Relaxed point defects in Li2Ga2GeS6 (Fdd2)

Each is one defect in a periodic cell, named by the atoms that it adds and removes. Nearby atoms may have rearranged, and its site needn't be the most stable one. Unless it was free, the lattice is the bulk crystal's, which may come from another functional.

Li in place of one S atom (Ga12Ge6Li13S35, charge +2, atomic moments summing to 0.7 μB), relaxed in r2SCAN:
66
Lattice="6.1198 0 -10.2951 6.1198 0 10.2951 6.1198 -11.4314 0" pbc="T T T"
S 11.587 -9.725 -9.834
S 6.962 -1.654 -9.749
Ge 12.331 -11.387 -8.555
Ga 10.647 -8.357 -8.267
Ga 7.9 -3.012 -8.102
S 11.462 -8.477 -6.157
S 6.906 -2.958 -6.089
Li 9.701 -10.223 -5.856
Li 10.586 -6.229 -5.845
Li 7.963 -0.939 -5.139
S 8.515 -7.176 -4.557
S 9.848 -4.036 -4.535
S 8.369 -10.873 -3.943
S 10.01 -0.487 -3.824
Li 5.308 -4.175 -3.366
Ga 7.916 -8.846 -3.11
Ge 9.156 -5.599 -3.144
Ga 10.716 -2.482 -3.076
Li 13.14 -7.352 -2.918
S 6.681 -1.639 -2.783
S 11.633 -9.529 -2.743
S 11 -6.115 -1.962
S 7.304 -5.13 -1.966
Li 16.087 -10.405 -1.823
Li 2.199 -0.854 -1.794
Ge 12.225 -11.302 -1.556
Ga 7.75 -3.004 -1.244
Ga 10.593 -8.225 -1.145
S 14.838 -7.412 -1.053
S 3.805 -3.924 -1.109
S 8.407 -8.622 -0.948
S 9.944 -2.655 -0.947
S 14.088 -10.831 -0.399
S 4.276 -0.343 -0.344
Li 11.409 -4.464 -0.016
Li 7.169 -6.742 0.077
Ge 3.145 -5.625 0.161
Ga 4.703 -2.441 0.438
Ga 13.704 -8.758 0.479
S 6.909 -2.76 0.832
S 11.549 -8.299 0.881
Li 8.889 -1.237 1.004
S 13.563 -5.113 1.344
S 4.948 -6.167 1.419
Li 10.255 -10.296 1.805
S 9.918 -4.049 2.183
S 8.508 -7.35 2.287
S 14.613 -8.693 2.533
S 3.962 -2.623 2.546
Li 5.943 -4.133 2.597
S 10.45 -0.563 2.825
S 7.965 -10.856 3.031
Li 12.783 -7.013 3.072
Ge 9.214 -5.659 3.513
Ga 10.88 -2.633 3.716
Ga 7.543 -8.762 3.848
S 11.527 -9.642 3.866
S 7.271 -5.041 4.562
S 10.976 -6.085 4.837
Ga 10.55 -8.255 5.359
Ge 12.052 -10.918 5.723
S 9.922 -2.552 5.777
S 8.433 -8.654 5.893
Ga 7.918 -3.371 5.864
S 11.699 -9.036 7.208
S 6.822 -2.73 7.619

Li in place of one Ga atom (Ga11Ge6Li13S36, charge -2), relaxed in r2SCAN:
66
Lattice="6.1198 0 -10.2951 6.1198 0 10.2951 6.1198 -11.4314 0" pbc="T T T"
Ge 9.215 -5.744 -10.1
S 11.533 -9.778 -9.676
S 6.781 -1.753 -9.719
Ge 12.33 -11.421 -8.432
Ga 7.858 -3.03 -8.129
Ga 10.656 -8.388 -8.041
S 6.998 -2.955 -6.058
S 11.476 -8.475 -6.013
Li 10.101 -10.252 -5.224
Li 8.111 -0.75 -5.162
S 8.445 -7.387 -4.58
S 9.899 -4.093 -4.623
Li 12.751 -7.307 -4.137
Li 5.043 -4.83 -3.442
Ge 9.179 -5.729 -3.319
Ga 10.888 -2.662 -3.099
Ga 7.476 -8.778 -3.009
S 6.812 -1.613 -2.89
S 11.482 -9.759 -2.842
Li 15.687 -9.9 -2.246
S 11.02 -6.263 -2.154
S 7.36 -5.158 -2.115
Ge 12.218 -11.411 -1.572
Li 2.017 -1.12 -1.647
Ga 7.816 -3.031 -1.368
Ga 10.55 -8.334 -1.282
S 14.601 -7.358 -1.118
S 3.779 -4.071 -1.107
S 8.373 -8.689 -0.955
S 9.999 -2.726 -1.046
S 14.069 -10.875 -0.413
S 4.299 -0.54 -0.351
Li 11.334 -4.545 0.044
Li 7.214 -6.714 0.09
Ga 13.665 -8.768 0.434
Ga 4.783 -2.658 0.422
S 6.98 -2.958 0.709
S 11.48 -8.401 0.754
S 4.929 -6.268 1.376
S 13.53 -5.183 1.42
Li 8.325 -1.089 1.721
Li 9.988 -10.107 1.77
S 8.514 -7.317 2.106
S 9.971 -3.977 2.267
S 14.544 -8.717 2.482
S 3.937 -2.768 2.483
S 8.029 -10.999 2.991
S 10.485 -0.539 3.085
Ge 9.176 -5.733 3.391
Li 5.116 -4.756 3.431
Li 13.17 -6.897 3.461
Li 7.585 -8.844 3.79
Ga 10.942 -2.641 3.873
S 11.603 -9.713 4.01
S 6.911 -1.64 3.962
S 7.364 -5.172 4.635
S 10.929 -6.292 4.712
Ge 12.268 -11.424 5.234
Ga 7.843 -3.11 5.504
Ga 10.467 -8.389 5.57
S 10.016 -2.797 5.911
S 8.409 -8.979 6.018
S 4.315 -0.572 6.383
S 14.049 -10.903 6.515
S 11.451 -8.329 7.61
S 6.941 -3.012 7.556

Li in place of one Ga atom (Ga11Ge6Li13S36, charge -1, atomic moments summing to 0.7 μB), loosely relaxed in r2SCAN:
66
Lattice="6.1198 0 -10.2951 6.1198 0 10.2951 6.1198 -11.4314 0" pbc="T T T"
Ge 9.206 -5.753 -10.12
S 11.528 -9.744 -9.67
S 6.804 -1.691 -9.71
Ge 12.264 -11.411 -8.42
Ga 10.604 -8.371 -8.08
Ga 7.839 -3.04 -8.143
S 6.974 -2.983 -6.074
S 11.411 -8.516 -5.999
Li 10.114 -10.414 -5.173
Li 8.114 -0.894 -5.139
S 8.559 -7.405 -4.612
S 9.926 -4.067 -4.622
Li 12.773 -7.274 -4.072
Li 5.06 -4.79 -3.454
Ge 9.236 -5.717 -3.327
Ga 10.898 -2.642 -3.074
Ga 7.523 -8.787 -3.033
S 6.808 -1.637 -2.88
S 11.509 -9.758 -2.836
Li 15.728 -9.92 -2.247
S 11.063 -6.269 -2.155
S 7.396 -5.178 -2.152
Li 2.036 -1.102 -1.664
Ge 12.229 -11.425 -1.569
Ga 7.825 -3.054 -1.367
Ga 10.564 -8.338 -1.275
S 14.613 -7.405 -1.109
S 3.773 -4.089 -1.124
S 8.384 -8.687 -0.969
S 10.001 -2.722 -1.025
S 14.069 -10.898 -0.396
S 4.298 -0.536 -0.36
Li 7.198 -6.706 0.049
Li 11.327 -4.559 0.03
Ga 13.64 -8.793 0.448
Ga 4.767 -2.66 0.398
S 6.953 -3.02 0.7
S 11.458 -8.408 0.777
S 4.908 -6.25 1.4
S 13.515 -5.181 1.385
Li 8.282 -1.141 1.705
Li 9.967 -10.162 1.804
S 8.49 -7.293 2.1
S 9.951 -3.966 2.251
S 14.518 -8.737 2.507
S 3.906 -2.711 2.462
S 7.88 -10.925 3.125
S 10.43 -0.547 3.07
Li 13.192 -6.849 3.441
Ge 9.181 -5.712 3.389
Li 5.164 -4.634 3.405
Li 7.639 -8.692 3.803
Ga 10.918 -2.645 3.866
S 11.604 -9.718 3.999
S 6.881 -1.666 3.973
S 10.946 -6.27 4.692
S 7.374 -5.186 4.654
Ge 6.141 -0.001 5.233
Ga 7.834 -3.112 5.526
Ga 10.508 -8.361 5.553
S 10.007 -2.777 5.911
S 8.444 -8.988 5.972
S 4.315 -0.553 6.406
S 14.053 -10.916 6.504
S 11.503 -8.291 7.579
S 6.947 -3.01 7.583

Ga in place of one S atom (Ga13Ge6Li12S35, charge +1), relaxed in r2SCAN:
66
Lattice="6.1198 0 -10.2951 6.1198 0 10.2951 6.1198 -11.4314 0" pbc="T T T"
S 11.53 -9.834 -9.802
S 6.874 -1.681 -9.771
Ge 12.352 -11.422 -8.491
Ga 10.574 -8.429 -8.265
Ga 8.019 -3.05 -8.287
S 4.502 -0.445 -7.127
Li 10.817 -4.958 -6.705
S 11.474 -8.335 -6.218
S 7.094 -2.94 -6.227
Li 8.173 -0.915 -5.198
Li 10.324 -10.22 -5.026
S 9.791 -4.079 -4.561
S 8.459 -7.418 -4.537
Li 5.026 -4.718 -3.433
Li 13.096 -6.886 -3.338
Ge 9.061 -5.707 -3.254
Ga 7.507 -8.875 -3.013
Ga 10.735 -2.664 -2.983
S 6.831 -1.524 -3.03
S 11.556 -9.579 -2.85
S 7.203 -5.156 -2.109
S 10.874 -6.177 -2.004
Ge 12.235 -11.352 -1.704
Li 16.274 -10.516 -1.721
Li 2.079 -1.15 -1.707
S 3.706 -4.09 -1.318
Ga 7.427 -2.975 -1.262
Ga 10.486 -8.3 -1.236
S 14.544 -7.417 -1.232
S 9.701 -2.687 -0.952
S 8.338 -8.788 -0.932
Li 6.552 -7.108 -0.601
S 4.377 -0.595 -0.472
S 14.03 -10.91 -0.405
Ge 15.241 -5.715 -0.002
Li 11.15 -4.513 0.019
Ga 5.125 -2.756 0.034
Ga 13.571 -8.791 0.33
S 11.423 -8.428 0.798
S 4.832 -6.312 1.194
S 13.517 -5.167 1.306
Li 10.241 -10.477 1.581
Ga 7.1 -4.297 1.873
Li 14.463 -11.367 2.245
S 8.495 -7.225 2.214
S 4.174 -2.887 2.177
S 9.919 -4.001 2.317
S 14.515 -8.814 2.401
S 8.055 -10.805 2.95
Li 13.201 -6.905 3.388
Ge 9.295 -5.718 3.612
Ga 7.545 -8.691 3.734
Ga 11 -2.596 3.854
S 6.954 -1.59 3.912
S 11.58 -9.753 4.009
S 7.415 -5.133 4.731
S 11.094 -6.265 4.797
Ge 6.138 -0.017 5.257
Ga 7.836 -3.012 5.543
Ga 10.569 -8.386 5.57
S 8.374 -8.664 5.815
S 10.036 -2.726 5.882
S 4.29 -0.563 6.413
S 14.087 -10.959 6.478
S 11.432 -8.527 7.64
S 6.836 -3.004 7.573

Ga in place of one S atom (Ga13Ge6Li12S35, charge +3), relaxed in r2SCAN:
66
Lattice="6.1198 0 -10.2951 6.1198 0 10.2951 6.1198 -11.4314 0" pbc="T T T"
S 11.549 -9.788 -9.755
S 6.806 -1.739 -9.773
Ge 6.149 -0.04 -8.503
Ga 10.558 -8.454 -8.164
Ga 7.834 -3.128 -8.225
S 6.906 -3.063 -6.194
S 11.429 -8.455 -6.108
Li 8.1 -0.913 -5.261
Li 10.337 -10.406 -5.013
S 8.483 -7.303 -4.617
S 9.519 -3.782 -4.179
Li 13.135 -6.963 -3.48
Li 5.031 -4.922 -3.497
Ge 9.078 -5.787 -3.159
S 6.69 -1.474 -3.168
Ga 7.504 -8.767 -3.102
Ga 10.993 -2.482 -2.867
S 11.594 -9.687 -2.799
Ga 8.081 -3.048 -2.406
S 10.965 -6.208 -2.064
S 7.277 -5.139 -1.943
Li 16.262 -10.104 -1.713
Li 2.056 -0.953 -1.705
Ge 12.317 -11.393 -1.605
Ga 10.536 -8.336 -1.253
S 14.607 -7.472 -1.211
S 3.859 -4.128 -1.178
S 8.373 -8.787 -1.03
S 9.694 -2.55 -0.877
S 14.08 -10.965 -0.314
S 4.438 -0.598 -0.337
Li 11.298 -4.559 -0.08
Li 6.919 -7.168 0.044
Ge 15.3 -5.808 0.072
Ga 13.577 -8.799 0.369
Ga 4.631 -2.723 0.394
S 11.427 -8.41 0.794
Ga 7.823 -3.074 0.794
S 13.488 -5.222 1.25
S 4.86 -6.347 1.289
Li 10.213 -10.366 1.742
S 8.39 -7.422 2.206
S 9.722 -4.037 2.204
Li 14.291 -11.248 2.415
S 14.482 -8.777 2.447
S 3.95 -2.871 2.488
S 7.976 -10.925 2.964
S 10.495 -0.517 3.099
Li 13.096 -6.841 3.293
Li 5.086 -4.971 3.327
Ge 9.019 -5.766 3.5
Ga 7.475 -8.838 3.797
Ga 10.845 -2.644 3.823
S 11.545 -9.781 3.956
S 6.853 -1.633 3.952
S 10.901 -6.242 4.612
S 7.239 -5.185 4.737
Ge 12.253 -11.414 5.259
Ga 10.535 -8.354 5.474
Ga 7.784 -3.078 5.517
S 8.385 -8.789 5.841
S 9.969 -2.843 5.864
S 14.08 -10.886 6.44
S 4.337 -0.475 6.529
S 11.468 -8.287 7.518
S 6.982 -3.021 7.657

Ga in place of one S atom (Ga13Ge6Li12S35, charge -1), relaxed in r2SCAN:
66
Lattice="6.1198 0 -10.2951 6.1198 0 10.2951 6.1198 -11.4314 0" pbc="T T T"
Ge 9.189 -5.693 -10.109
S 11.65 -9.749 -9.689
S 6.993 -1.637 -9.682
Ge 12.365 -11.423 -8.399
Ga 10.561 -8.407 -8.166
Ga 7.884 -3.039 -8.082
S 11.377 -8.471 -6.083
S 6.922 -2.96 -6.066
Li 10.047 -10.453 -5.233
Li 8.134 -1.096 -5.014
S 8.422 -7.399 -4.618
S 9.801 -4.03 -4.526
Li 13.265 -6.495 -3.397
Ge 9.138 -5.755 -3.321
Li 5.109 -4.454 -3.329
Ga 7.461 -8.892 -3.12
S 11.5 -9.908 -2.952
Ga 10.86 -2.565 -3.033
S 6.768 -1.815 -2.81
S 10.975 -6.311 -2.152
Li 2.234 -1.165 -2.084
Li 16.208 -10.326 -1.954
S 7.362 -5.284 -2.021
Ge 6.111 -0.071 -1.608
Ga 10.563 -8.453 -1.423
Ga 7.816 -3.175 -1.268
S 14.607 -7.303 -1.151
S 8.404 -8.862 -1.066
S 3.749 -3.991 -1.06
S 9.987 -2.72 -0.928
S 14.119 -10.858 -0.559
S 4.345 -0.529 -0.319
Li 7.008 -7.093 -0.047
Li 11.349 -4.658 0.005
Ga 13.641 -8.79 0.342
Ga 4.791 -2.626 0.485
S 11.466 -8.42 0.635
S 6.956 -3.079 0.795
Li 8.792 -1.232 1.03
S 4.897 -6.277 1.359
S 13.532 -5.164 1.441
Li 10.099 -9.986 1.942
S 8.509 -7.452 2.348
S 9.925 -4.088 2.301
S 14.496 -8.768 2.404
S 3.979 -2.754 2.578
S 10.438 -0.575 2.923
S 7.993 -10.88 3.211
Ga 7.332 -1.337 3.353
Li 5.067 -4.821 3.512
Li 12.971 -7.155 3.572
Ge 9.134 -5.706 3.594
Ga 10.853 -2.648 3.876
Ga 7.46 -8.755 3.956
S 11.377 -9.45 4.084
S 7.3 -5.199 4.739
S 10.911 -6.105 4.92
Ge 5.909 -0.047 4.935
Ga 7.645 -2.896 5.328
Ga 10.44 -8.207 5.712
S 9.908 -2.695 5.896
S 8.264 -8.578 6.044
S 13.938 -10.934 6.252
S 4.162 -0.499 6.445
S 6.886 -3.068 7.54
S 11.45 -8.4 7.705

Ga in place of one S atom (Ga13Ge6Li12S35, charge -3), loosely relaxed in r2SCAN:
66
Lattice="6.1198 0 -10.2951 6.1198 0 10.2951 6.1198 -11.4314 0" pbc="T T T"
S 11.568 -9.797 -9.747
S 6.925 -1.677 -9.739
Ge 6.184 -0.031 -8.481
Ga 10.517 -8.418 -8.214
Ga 7.851 -3.076 -8.13
S 11.392 -8.474 -6.145
S 6.937 -3.005 -6.074
Li 10.057 -10.325 -5.052
Li 8.106 -1.107 -5.006
S 9.843 -4.024 -4.614
S 8.419 -7.29 -4.544
S 10.142 -0.371 -3.807
Li 13.236 -6.695 -3.399
Ge 9.118 -5.612 -3.264
Li 5.091 -4.336 -3.19
Ga 10.764 -2.452 -3.167
Ga 7.447 -8.749 -3.016
S 11.502 -9.799 -2.855
S 6.783 -1.779 -2.77
S 10.987 -6.248 -2.116
S 7.385 -5.062 -1.993
Li 2.221 -1.028 -2.023
Li 16.221 -10.356 -1.81
Ge 6.039 -0.083 -1.586
Ga 10.513 -8.373 -1.334
S 14.483 -7.421 -1.148
S 3.476 -4.028 -1.148
S 10.213 -2.719 -1.038
S 8.332 -8.582 -0.946
Ga 7.917 -2.934 -0.9
S 14.04 -10.936 -0.431
S 4.303 -0.612 -0.324
Li 11.341 -4.67 -0.059
Li 7.259 -6.544 0.142
Ge 15.195 -5.737 0.107
Ga 13.566 -8.857 0.406
Ga 4.973 -2.864 0.473
S 11.396 -8.493 0.727
S 4.793 -6.311 1.283
Ga 7.174 -3.876 1.262
S 13.445 -5.218 1.424
Li 8.623 -1.171 1.383
Li 10.241 -10.426 1.85
S 8.558 -7.492 2.328
S 10.064 -4.182 2.253
S 14.468 -8.805 2.455
S 3.835 -2.612 2.544
S 7.172 -2.132 3.038
S 10.473 -0.58 2.976
S 7.936 -10.918 3.118
Li 5.236 -4.472 3.299
Li 13.033 -7.041 3.543
Ge 9.211 -5.773 3.566
Ga 10.918 -2.68 3.801
Ga 7.47 -8.802 3.883
S 11.432 -9.573 4.016
S 7.379 -5.258 4.747
S 10.947 -6.168 4.917
Ga 7.769 -2.992 5.048
Ge 6.01 -0.148 5.076
Ga 10.49 -8.33 5.622
S 9.887 -2.646 5.773
S 8.29 -8.645 5.958
S 14.037 -10.773 6.444
S 6.868 -2.709 7.104
S 11.387 -8.373 7.677

Ga in place of one S atom (Ga13Ge6Li12S35, charge +2, atomic moments summing to 0.6 μB), relaxed in r2SCAN:
66
Lattice="6.1198 0 -10.2951 6.1198 0 10.2951 6.1198 -11.4314 0" pbc="T T T"
S 11.534 -9.797 -9.756
S 6.801 -1.729 -9.796
Ge 6.152 -0.046 -8.508
Ga 7.889 -3.117 -8.277
Ga 10.554 -8.442 -8.177
S 6.925 -3.08 -6.244
S 11.426 -8.481 -6.122
Li 8.104 -0.989 -5.293
Li 10.338 -10.428 -5.011
S 8.481 -7.329 -4.604
S 9.484 -3.794 -4.169
Li 13.13 -6.96 -3.468
Li 4.948 -4.912 -3.407
Ge 9.059 -5.79 -3.156
S 6.72 -1.487 -3.157
Ga 7.496 -8.784 -3.088
Ga 10.951 -2.484 -2.855
S 11.575 -9.678 -2.816
Ga 8.056 -3.084 -2.319
S 10.945 -6.215 -2.05
S 7.251 -5.183 -1.941
Li 16.245 -10.152 -1.714
Li 2.123 -1.05 -1.683
Ge 12.257 -11.404 -1.617
Ga 10.521 -8.346 -1.253
S 14.593 -7.488 -1.214
S 3.824 -4.121 -1.196
S 8.355 -8.778 -1.012
S 9.719 -2.564 -0.878
S 4.419 -0.658 -0.373
S 14.054 -10.965 -0.345
Ge 15.297 -5.791 0.036
Li 11.234 -4.559 -0.024
Li 6.958 -7.093 0.066
Ga 13.566 -8.804 0.367
Ga 4.993 -2.811 0.37
S 11.411 -8.447 0.796
Ga 7.751 -2.449 1.004
S 13.487 -5.218 1.229
S 4.852 -6.342 1.279
Li 10.222 -10.468 1.681
S 8.403 -7.427 2.221
S 9.69 -4.038 2.22
Li 14.364 -11.235 2.443
S 14.475 -8.774 2.446
S 3.973 -2.835 2.416
S 7.988 -10.932 2.951
S 10.524 -0.532 3.121
Li 13.094 -6.803 3.295
Li 5.099 -4.864 3.263
Ge 9.034 -5.759 3.508
Ga 7.478 -8.849 3.789
Ga 10.853 -2.703 3.788
S 6.881 -1.613 3.942
S 11.539 -9.788 3.954
S 10.899 -6.25 4.656
S 7.236 -5.19 4.738
Ge 12.246 -11.419 5.264
Ga 10.528 -8.371 5.479
Ga 7.789 -3.084 5.509
S 8.372 -8.791 5.84
S 9.977 -2.838 5.848
S 14.075 -10.899 6.452
S 4.311 -0.49 6.492
S 11.453 -8.335 7.526
S 6.953 -3.019 7.627

Ga in place of one S atom (Ga13Ge6Li12S35, charge -2, atomic moments summing to 0.6 μB), relaxed in r2SCAN:
66
Lattice="6.1198 0 -10.2951 6.1198 0 10.2951 6.1198 -11.4314 0" pbc="T T T"
S 11.605 -9.812 -9.766
S 6.955 -1.681 -9.787
Ge 6.244 -0.035 -8.495
Ga 10.553 -8.441 -8.24
Ga 7.931 -3.093 -8.213
S 11.414 -8.458 -6.166
S 7.001 -2.977 -6.16
Li 10.056 -10.31 -5.076
Li 8.107 -1.097 -4.954
S 9.789 -3.972 -4.552
S 8.427 -7.291 -4.513
S 10.143 -0.341 -3.753
Li 13.204 -6.701 -3.393
Li 5.018 -4.494 -3.296
Ge 9.068 -5.589 -3.238
Ga 10.71 -2.419 -3.058
Ga 7.459 -8.773 -2.998
S 11.488 -9.715 -2.87
S 6.714 -1.725 -2.823
S 10.939 -6.18 -2.084
S 7.271 -5.093 -1.994
Li 2.15 -1.006 -1.96
Li 16.224 -10.304 -1.779
Ge 6.027 -0.007 -1.633
Ga 10.51 -8.314 -1.314
S 14.528 -7.413 -1.183
S 3.578 -4.051 -1.225
S 8.345 -8.616 -0.924
Ga 7.602 -2.978 -0.937
S 9.963 -2.684 -0.948
S 14.028 -10.904 -0.476
S 4.313 -0.557 -0.335
Li 11.305 -4.581 -0.07
Li 7.179 -6.639 0.086
Ge 15.231 -5.728 0.072
Ga 5.016 -2.772 0.262
Ga 13.587 -8.827 0.379
S 11.433 -8.416 0.732
S 4.816 -6.316 1.271
S 13.467 -5.205 1.344
Li 8.739 -1.025 1.348
Ga 7.386 -3.93 1.51
Li 10.244 -10.251 1.892
S 8.575 -7.494 2.341
S 10.059 -4.216 2.263
S 14.509 -8.84 2.422
S 3.999 -2.812 2.378
S 7.291 -2.061 3.038
S 10.536 -0.57 2.971
S 7.994 -10.927 3.102
Li 5.009 -4.804 3.437
Li 12.965 -7.286 3.621
Ge 9.224 -5.801 3.611
Ga 10.948 -2.675 3.787
Ga 7.492 -8.821 3.884
S 11.462 -9.557 4.053
S 7.367 -5.233 4.741
S 10.958 -6.179 4.949
Ga 7.762 -2.965 5.079
Ge 6 -0.163 5.112
Ga 10.493 -8.344 5.667
S 9.905 -2.677 5.759
S 8.291 -8.647 5.964
S 14.039 -10.792 6.443
S 6.831 -2.723 7.16
S 11.409 -8.361 7.709

Ga in place of one Li atom (Ga13Ge6Li11S36, charge +2), loosely relaxed in r2SCAN:
66
Lattice="6.1198 0 -10.2951 6.1198 0 10.2951 6.1198 -11.4314 0" pbc="T T T"
S 6.845 -1.689 -9.769
S 11.65 -9.679 -9.572
Ge 6.223 -0.09 -8.397
Ga 7.858 -3.106 -8.232
Ga 10.486 -8.372 -7.996
S 6.873 -3.188 -6.217
S 11.378 -8.493 -5.966
Li 10.155 -10.545 -5.084
Li 8.27 -1.486 -5.066
S 8.476 -7.318 -4.63
S 9.861 -3.935 -4.55
Li 5.249 -4.562 -3.497
Li 13.168 -6.759 -3.439
Ge 9.136 -5.641 -3.329
Ga 7.406 -8.708 -3.161
Ga 10.897 -2.601 -2.958
S 6.787 -1.671 -2.872
S 11.442 -9.725 -2.844
Li 15.767 -10.117 -2.251
S 10.967 -6.197 -2.112
S 7.353 -5.158 -2.103
Li 2.052 -1.043 -1.727
Ge 12.199 -11.419 -1.617
Ga 10.585 -8.276 -1.277
Ga 7.81 -3.056 -1.303
S 14.633 -7.438 -1.202
S 3.879 -4.064 -1.216
S 8.316 -8.711 -1.018
S 9.979 -2.665 -0.928
S 14.032 -10.851 -0.441
S 4.275 -0.523 -0.402
Ge 3.176 -5.753 -0.025
Li 11.202 -4.636 -0.045
Ga 13.589 -8.753 0.393
Ga 4.77 -2.624 0.38
Ga 6.926 -7.758 0.536
S 11.406 -8.403 0.781
S 6.926 -2.966 0.757
S 5.092 -6.384 1.249
S 13.691 -5.246 1.298
Li 8.204 -1.037 1.615
Li 10.314 -10.494 1.789
S 9.784 -4.087 2.173
S 8.432 -7.613 2.339
S 3.867 -2.611 2.431
S 14.444 -8.705 2.474
S 10.449 -0.566 2.978
S 7.981 -11.025 3.168
Li 13.272 -6.681 3.437
Ge 9.099 -5.697 3.497
Li 5.317 -4.122 3.632
Ga 10.837 -2.722 3.74
S 11.539 -9.76 3.988
Ga 7.395 -8.993 4.009
S 6.828 -1.682 3.999
S 10.925 -6.289 4.627
S 7.333 -5.202 4.756
Ge 6.097 -0.01 5.261
Ga 10.527 -8.358 5.512
Ga 7.83 -3.063 5.566
S 10.006 -2.702 5.82
S 8.368 -8.727 5.992
S 14.019 -10.853 6.491
S 4.285 -0.536 6.451
S 11.397 -8.34 7.583
S 6.958 -3.008 7.625

Ga in place of one Li atom (Ga13Ge6Li11S36, charge +1, atomic moments summing to 0.7 μB), relaxed in r2SCAN:
66
Lattice="6.1198 0 -10.2951 6.1198 0 10.2951 6.1198 -11.4314 0" pbc="T T T"
Ge 9.187 -5.717 -10.187
S 6.815 -1.575 -9.788
S 11.638 -9.56 -9.593
Ge 12.302 -11.384 -8.436
Ga 7.769 -3.033 -8.254
Ga 10.486 -8.305 -8.01
S 6.879 -3.081 -6.197
S 11.413 -8.439 -5.981
Li 10.193 -10.483 -5.149
Li 8.257 -1.368 -5.091
S 8.468 -7.36 -4.638
S 9.834 -3.984 -4.53
Li 13.248 -6.755 -3.403
Li 5.176 -4.59 -3.424
Ge 9.161 -5.72 -3.319
Ga 7.477 -8.803 -3.146
Ga 10.879 -2.642 -2.954
S 11.567 -9.825 -2.913
S 6.829 -1.769 -2.846
Li 15.818 -10.119 -2.229
S 10.99 -6.287 -2.127
S 7.38 -5.256 -2.046
Li 2.058 -1.031 -1.732
Ge 6.137 -0.057 -1.617
Ga 10.625 -8.411 -1.36
Ga 7.822 -3.138 -1.256
S 3.8 -4.075 -1.17
S 8.428 -8.923 -1.066
S 14.636 -7.417 -1.14
S 9.993 -2.75 -0.907
S 14.089 -10.902 -0.44
S 4.318 -0.549 -0.408
Li 11.202 -4.734 -0.019
Ga 6.988 -7.399 0.233
Ga 13.618 -8.804 0.406
Ga 4.751 -2.658 0.389
S 11.426 -8.471 0.722
S 6.91 -3.018 0.785
S 13.466 -5.153 1.259
S 4.815 -6.192 1.472
Li 8.245 -1.094 1.604
Li 10.24 -10.457 1.765
S 9.818 -4.059 2.23
S 8.492 -7.508 2.34
S 3.803 -2.619 2.421
S 14.439 -8.728 2.494
S 10.433 -0.511 2.982
S 7.958 -10.946 3.145
Li 13.252 -6.684 3.389
Ge 9.146 -5.701 3.537
Li 5.238 -4.222 3.593
Ga 10.838 -2.651 3.773
S 11.517 -9.785 3.978
Ga 7.446 -8.873 3.954
S 6.772 -1.741 3.987
S 10.987 -6.245 4.7
S 7.356 -5.2 4.782
Ge 6.078 -0.044 5.235
Ga 10.575 -8.34 5.516
Ga 7.817 -3.07 5.571
S 9.99 -2.679 5.849
S 8.412 -8.701 5.973
S 14.036 -10.926 6.418
S 4.278 -0.564 6.464
S 11.458 -8.401 7.586
S 6.943 -3.012 7.632

Ga in place of one Ge atom (Ga13Ge5Li12S36, charge -3), relaxed in r2SCAN:
66
Lattice="6.1198 0 -10.2951 6.1198 0 10.2951 6.1198 -11.4314 0" pbc="T T T"
Ge 9.185 -5.709 -10.066
S 11.599 -9.67 -9.782
Ga 12.24 -11.429 -8.501
Ga 10.629 -8.359 -8.202
Ga 7.715 -3.07 -8.223
S 6.832 -3.004 -6.159
S 11.515 -8.459 -6.141
Li 10.028 -10.254 -5.289
Li 8.417 -1.288 -5.319
S 8.525 -7.382 -4.692
S 9.832 -4.019 -4.692
Li 13.51 -6.818 -3.443
Li 4.863 -4.598 -3.434
Ga 7.617 -8.7 -3.137
Ga 10.748 -2.728 -3.122
Ge 9.175 -5.707 -3.039
S 11.56 -9.801 -2.925
S 6.801 -1.657 -2.912
S 11.639 -6.28 -2.166
S 6.701 -5.176 -2.128
Li 16.375 -10.253 -1.599
Li 1.979 -1.167 -1.602
Ge 6.125 -0.008 -1.636
Ga 10.806 -8.188 -1.411
Ga 7.549 -3.264 -1.388
S 8.562 -8.438 -1.107
S 9.796 -3.011 -1.099
S 14.844 -7.46 -1.044
S 3.527 -3.946 -1.028
S 14.083 -10.927 -0.406
S 4.286 -0.496 -0.4
Li 6.832 -6.793 -0.304
Li 11.504 -4.697 -0.314
Ga 13.684 -8.816 0.43
Ga 4.681 -2.597 0.445
S 12.869 -1.747 0.5
S 11.502 -8.497 0.724
S 6.86 -2.924 0.746
S 13.465 -5.271 1.434
S 4.888 -6.157 1.454
Li 10.124 -10.335 1.677
Li 8.227 -1.073 1.677
S 8.506 -7.406 2.276
S 9.842 -4.041 2.268
S 14.568 -8.741 2.48
S 3.769 -2.671 2.483
S 8.013 -10.94 3.006
S 10.344 -0.503 3.001
Ge 9.175 -5.721 3.532
Li 13.351 -6.847 3.578
Li 5.01 -4.545 3.59
Ga 7.565 -8.871 3.816
Ga 10.785 -2.578 3.804
S 11.598 -9.782 4.003
S 6.752 -1.658 4.006
S 10.985 -6.23 4.775
S 7.367 -5.207 4.778
Ge 6.118 -0.002 5.346
Ga 10.613 -8.367 5.534
Ga 7.744 -3.07 5.538
S 8.45 -8.759 5.889
S 9.909 -2.672 5.882
S 14.071 -10.93 6.55
S 4.293 -0.5 6.562
S 11.533 -8.486 7.562
S 6.834 -2.954 7.571
